Relaxed structures: R-3m Bi(0001) on Cmc21 WP2(111)

4 cells of Bi(0001) on 2 of WP2(111), with [10-10] along [11-2]; the film is strained by −1.4% and −3.3% in the plane and +3.6% along its normal. The learned potential PET-MAD placed the film on the substrate, for up to three pairs of terminations. DFT then relaxed up to 6 Å on each side of the interface, with the rest of the substrate held and the rest of the film rigid, and the same atoms of each slab alone.

The interface (Bi24P40W20), relaxed in r2SCAN+rVV10:
84
Lattice="-4.9252 5.8334 0 -6.6615 -5.8334 0 0 0 38.4" pbc="T T F"
P -5.155 -2.243 7.315
P -4.287 3.591 7.315
P -6.527 -4.972 7.508
P -5.659 0.862 7.508
P -8.605 1.994 7.604
P -2.811 1.994 7.604
W -9.443 -0.357 7.685
W -3.65 -0.357 7.685
W -7.318 -2.796 8.335
W -6.449 3.038 8.335
P -7.164 -0.363 8.496
P -1.371 -0.363 8.496
P -10.12 -0.648 9.867
P -4.326 -0.648 9.867
W -8.491 1.232 10.046
W -2.697 1.232 10.046
P -5.782 -3.437 10.073
P -4.914 2.396 10.073
P -8.706 -2.224 10.305
P -2.913 -2.224 10.305
W -6.52 -1.199 10.871
W -5.652 4.634 10.871
P -7.199 -4.583 11.232
P -6.33 1.25 11.232
P -9.248 0.892 12.407
P -3.455 0.892 12.407
W -8.53 -3.038 12.644
W -7.662 2.795 12.644
P -4.943 -1.868 12.663
P -4.075 3.965 12.663
P -7.841 -0.659 12.889
P -2.048 -0.659 12.889
W -6.529 -5.455 13.459
W -5.661 0.378 13.459
P -6.344 -3.009 13.838
P -5.477 2.819 13.835
P -8.381 2.493 15.02
P -2.586 2.509 15.025
W -7.649 -1.44 15.242
W -1.864 -1.447 15.225
P -9.835 -0.24 15.251
P -4.053 -0.244 15.262
P -6.978 0.931 15.516
P -1.189 0.939 15.496
W -5.661 -3.866 16.063
W -4.798 1.969 16.076
P -5.461 -1.401 16.411
P -4.606 4.435 16.351
P -2.58 -1.772 17.646
P -8.382 -1.74 17.713
W -6.765 0.177 17.823
W -0.978 0.17 17.771
P -6.971 -3.343 18.111
P -8.996 1.365 18.059
P -3.166 1.38 18.06
P -6.084 2.491 18.154
W -4.827 -2.192 18.531
W -3.988 3.668 18.494
P -4.685 0.104 19.021
P -10.547 0.092 19.059
Bi -2.598 -1.215 20.849
Bi -6.88 0.245 21.04
Bi -5.745 -3.852 21.135
Bi -3.46 3.283 21.238
Bi -1.691 1.254 22.593
Bi -6.069 2.668 22.699
Bi -4.995 -1.356 22.827
Bi -9.288 -0.141 22.915
Bi -7.589 -2.15 25.21
Bi -4.27 0.79 25.257
Bi -8.399 2.255 25.261
Bi -5.058 5.159 25.254
Bi -5.97 -4.081 26.927
Bi -2.64 -1.164 26.927
Bi -6.768 0.294 26.927
Bi -3.437 3.211 26.927
Bi -5.147 -1.683 29.521
Bi -9.275 -0.225 29.521
Bi -1.816 1.233 29.521
Bi -5.944 2.692 29.521
Bi -7.643 -2.182 31.173
Bi -4.312 0.734 31.173
Bi -8.44 2.193 31.173
Bi -5.109 5.109 31.173

The strained slab of R-3m Bi(0001) alone (Bi24), relaxed in r2SCAN+rVV10:
24
Lattice="-4.9252 5.8334 0 -6.6615 -5.8334 0 0 0 24" pbc="T T F"
Bi -5.96 -4.031 6.918
Bi -2.629 -1.115 6.918
Bi -6.758 0.344 6.917
Bi -3.426 3.261 6.917
Bi -5.121 -1.614 8.581
Bi -9.249 -0.155 8.581
Bi -1.791 1.303 8.581
Bi -5.918 2.761 8.581
Bi -7.631 -2.13 11.169
Bi -4.3 0.787 11.169
Bi -8.428 2.245 11.169
Bi -5.097 5.162 11.169
Bi -5.996 -4.087 12.827
Bi -2.666 -1.171 12.827
Bi -6.794 0.288 12.827
Bi -3.463 3.204 12.827
Bi -5.173 -1.69 15.422
Bi -9.301 -0.231 15.422
Bi -1.842 1.227 15.422
Bi -5.97 2.685 15.422
Bi -7.668 -2.189 17.073
Bi -4.338 0.728 17.073
Bi -8.466 2.186 17.073
Bi -5.135 5.103 17.073
